Relaxed crystal structures

La5LuSi12N22 (P4nc), relaxed in HSE06:
{"group": "P4nc", "cell": {"a": 10.11, "c": 9.685}, "sites": [["La", "2a", 0, 0, 0], ["Lu", "2a", 0, 0, 0.4784], ["La", "8c", 0.679, 0.1828, 0.0079], ["Si", "8c", 0.2097, 0.079, 0.2696], ["Si", "8c", 0.2078, 0.0778, 0.7672], ["Si", "8c", 0.1183, 0.6166, 0.0238], ["N", "8c", 0.2323, 0.0766, 0.0936], ["N", "8c", 0.2274, 0.0731, 0.5896], ["N", "8c", 0.0779, 0.1749, 0.3259], ["N", "8c", 0.0805, 0.1796, 0.8234], ["N", "8c", 0.1535, 0.6526, 0.35], ["N", "4b", 0, 0.5, 0.0389]]}

Cs2NaLaI6 (Fm-3m), relaxed in HSE06:
{"group": "Fm-3m", "cell": {"a": 12.594}, "sites": [["Cs", "8c", 0.25, 0.25, 0.25], ["Na", "4b", 0.5, 0.5, 0.5], ["La", "4a", 0, 0, 0], ["I", "24e", 0.2495, 0, 0]]}

BaSrLaAlO5 (Fmmm), relaxed in HSE06:
{"group": "Fmmm", "cell": {"a": 9.759, "b": 9.818, "c": 11.182}, "sites": [["Ba", "8f", 0.25, 0.25, 0.25], ["Sr", "8h", 0, 0.3217, 0], ["La", "8g", 0.1823, 0, 0], ["Al", "8i", 0, 0, 0.2515], ["O", "8e", 0.25, 0.25, 0], ["O", "16m", 0, 0.1331, 0.1458], ["O", "16n", 0.1393, 0, 0.3529]]}

BaSrLaAlO5 (Pnma), relaxed in HSE06:
{"group": "Pnma", "cell": {"a": 12.724, "b": 5.85, "c": 7.374}, "sites": [["Ba", "4c", 0.9036, 0.25, 0.9246], ["La", "4c", 0.2977, 0.25, 0.1169], ["Sr", "4c", 0.074, 0.25, 0.3852], ["Al", "4c", 0.6492, 0.25, 0.6919], ["O", "8d", 0.43, 0.9735, 0.1904], ["O", "8d", 0.2364, 0.5282, 0.3333], ["O", "4c", 0.1027, 0.25, 0.0389]]}
